Relaxed structures: Cmcm CaSO4(100) on I41/amd TbVO4(100)

1 cell of CaSO4(100) on 1 of TbVO4(100), with [010] along [001]; the film is strained by +2.2% and +1.8% in the plane and −0.7% along its normal. The learned potential PET-MAD placed the film on the substrate, for up to three pairs of terminations. DFT then relaxed up to 6 Å on each side of the interface, with the rest of the substrate held and the rest of the film rigid, and the same atoms of each slab alone.

The interface (12 Ca, 96 O, 12 S, 12 Tb and 12 V atoms), relaxed in r2SCAN+rVV10:
144
Lattice="6.2928 0 0 0 7.1275 0 0 0 56" pbc="T T F"
O 5.886 0 7.539
O 5.13 3.56 7.538
O 3.586 1.299 8.672
O 1.139 2.259 8.671
V 6.288 3.562 8.723
O 1.138 4.865 8.666
O 3.589 5.822 8.669
V 4.729 7.125 8.726
Tb 3.191 3.56 8.86
Tb 1.532 7.125 8.86
O 5.225 3.563 10.1
O 5.793 7.122 10.102
O 2.68 3.564 11.033
O 2.043 7.124 11.034
V 3.149 0 12.343
O 4.236 1.311 12.348
O 0.488 2.252 12.348
V 1.573 3.563 12.342
Tb 4.731 3.563 12.322
O 0.484 4.873 12.35
Tb 6.285 7.127 12.324
O 4.236 5.816 12.353
O 2.053 0 13.645
O 2.667 3.564 13.645
O 5.813 0 14.58
O 5.199 3.564 14.58
Tb 1.573 0 15.894
V 4.72 0 15.894
O 3.626 1.314 15.894
O 1.093 2.249 15.894
V 0 3.564 15.894
Tb 3.146 3.564 15.894
O 1.093 4.878 15.894
O 3.626 5.813 15.894
O 5.813 0 17.209
O 5.199 3.564 17.209
O 2.053 0 18.144
O 2.667 3.564 18.144
Tb 0 0 19.458
V 3.146 0 19.458
O 4.24 1.314 19.458
O 0.48 2.249 19.458
V 1.573 3.564 19.458
Tb 4.72 3.564 19.458
O 0.48 4.878 19.458
O 4.24 5.813 19.458
O 2.053 0 20.772
O 2.667 3.564 20.772
O 5.813 0 21.707
O 5.199 3.564 21.707
Tb 1.572 0 23.017
V 4.719 0 23.016
O 3.63 1.31 23.013
O 1.089 2.254 23.013
V 0 3.564 23.017
Tb 3.147 3.564 23.017
O 1.089 4.874 23.012
O 3.63 5.818 23.012
O 5.811 0 24.33
O 5.2 3.565 24.33
O 2.049 0 25.256
O 2.668 3.565 25.255
V 3.11 0.001 26.587
Tb 6.255 0.001 26.568
O 4.219 1.312 26.585
O 0.498 2.254 26.584
V 1.607 3.565 26.587
Tb 4.755 3.564 26.568
O 0.498 4.875 26.586
O 4.218 5.817 26.586
O 1.966 0.002 27.847
O 2.751 3.564 27.847
O 5.561 -0.001 28.896
O 5.449 3.562 28.895
O 3.706 1.186 29.979
O 1.01 2.374 29.977
S 0.13 3.561 30.023
O 1.009 4.75 29.977
O 3.706 5.937 29.976
S 4.586 7.125 30.023
Ca 3.269 3.561 30.075
Ca 1.447 7.125 30.076
O 5.601 3.56 31.256
O 5.407 7.124 31.256
O 2.439 3.557 32.332
O 2.277 7.122 32.333
O 0.492 1.183 33.502
O 4.224 2.368 33.5
Ca 0.167 3.557 33.505
S 3.34 3.557 33.511
O 4.222 4.746 33.502
O 0.493 5.932 33.502
S 1.375 7.121 33.512
Ca 4.548 7.121 33.505
O 2.468 3.555 34.708
O 2.247 7.122 34.709
O 5.613 3.556 35.783
O 5.393 7.119 35.783
O 3.64 1.19 36.968
O 1.073 2.357 36.969
S 0.203 3.556 36.969
Ca 3.323 3.555 36.97
O 1.072 4.756 36.971
O 3.643 5.919 36.972
Ca 1.391 7.12 36.97
S 4.512 7.12 36.97
O 5.614 3.555 38.156
O 5.393 7.122 38.157
O 2.467 3.556 39.231
O 2.247 7.119 39.231
O 0.494 1.19 40.416
O 4.219 2.357 40.417
Ca 0.176 3.555 40.417
S 3.349 3.556 40.417
O 4.218 4.756 40.419
O 0.496 5.919 40.42
S 1.365 7.12 40.418
Ca 4.537 7.12 40.418
O 2.468 3.555 41.604
O 2.247 7.122 41.605
O 5.613 3.556 42.679
O 5.393 7.119 42.679
O 3.63 1.181 43.871
O 1.085 2.367 43.87
S 0.204 3.556 43.866
Ca 3.326 3.555 43.875
O 1.084 4.745 43.872
O 3.631 5.93 43.873
Ca 1.385 7.12 43.875
S 4.51 7.119 43.867
O 5.616 3.554 45.059
O 5.393 7.121 45.059
O 2.607 3.556 46.115
O 2.111 7.12 46.114
Ca 0.237 3.557 47.256
Ca 4.471 7.122 47.256
S 3.345 3.559 47.413
S 1.368 7.122 47.411
O 0.452 1.172 47.48
O 4.261 2.381 47.485
O 4.261 4.737 47.483
O 0.455 5.943 47.482
O 2.336 3.56 48.468
O 2.377 7.125 48.466

The strained slab of Cmcm CaSO4(100) alone (12 Ca, 48 O and 12 S atoms), relaxed in r2SCAN+rVV10:
72
Lattice="6.2928 0 0 0 7.1275 0 0 0 33.6" pbc="T T F"
O 5.49 3.556 7.028
O 5.516 7.121 7.028
O 3.596 1.171 8.019
O 1.118 2.377 8.017
O 1.118 4.736 8.017
O 3.596 5.941 8.018
S 0.204 3.556 8.085
S 4.51 7.12 8.086
Ca 3.39 3.556 8.232
Ca 1.323 7.12 8.232
O 5.751 3.556 9.382
O 5.256 7.119 9.383
O 2.473 3.555 10.433
O 2.242 7.12 10.434
O 0.478 1.181 11.624
O 4.236 2.366 11.623
Ca 0.188 3.555 11.619
S 3.355 3.554 11.628
O 4.235 4.744 11.624
O 0.48 5.93 11.625
S 1.359 7.119 11.629
Ca 4.526 7.119 11.619
O 2.468 3.554 12.815
O 2.247 7.12 12.816
O 5.613 3.555 13.89
O 5.393 7.118 13.89
O 3.64 1.189 15.075
O 1.073 2.356 15.076
S 0.202 3.555 15.076
Ca 3.323 3.554 15.076
O 1.072 4.755 15.078
O 3.642 5.918 15.079
Ca 1.391 7.118 15.077
S 4.511 7.118 15.077
O 5.614 3.554 16.263
O 5.393 7.12 16.263
O 2.467 3.555 17.338
O 2.247 7.118 17.338
O 0.493 1.189 18.523
O 4.219 2.356 18.524
Ca 0.176 3.554 18.524
S 3.349 3.555 18.524
O 4.218 4.755 18.525
O 0.496 5.918 18.527
S 1.365 7.118 18.524
Ca 4.537 7.118 18.525
O 2.468 3.554 19.71
O 2.247 7.12 19.711
O 5.613 3.555 20.785
O 5.393 7.118 20.786
O 3.63 1.179 21.978
O 1.085 2.366 21.976
S 0.204 3.554 21.973
Ca 3.326 3.554 21.982
O 1.083 4.744 21.979
O 3.631 5.928 21.98
Ca 1.385 7.119 21.982
S 4.51 7.118 21.974
O 5.615 3.552 23.166
O 5.393 7.119 23.166
O 2.606 3.554 24.222
O 2.11 7.119 24.221
Ca 0.237 3.556 25.363
Ca 4.471 7.121 25.363
S 3.345 3.558 25.52
S 1.368 7.12 25.518
O 0.452 1.17 25.586
O 4.261 2.379 25.592
O 4.26 4.736 25.589
O 0.455 5.941 25.589
O 2.336 3.559 26.574
O 2.377 7.124 26.573
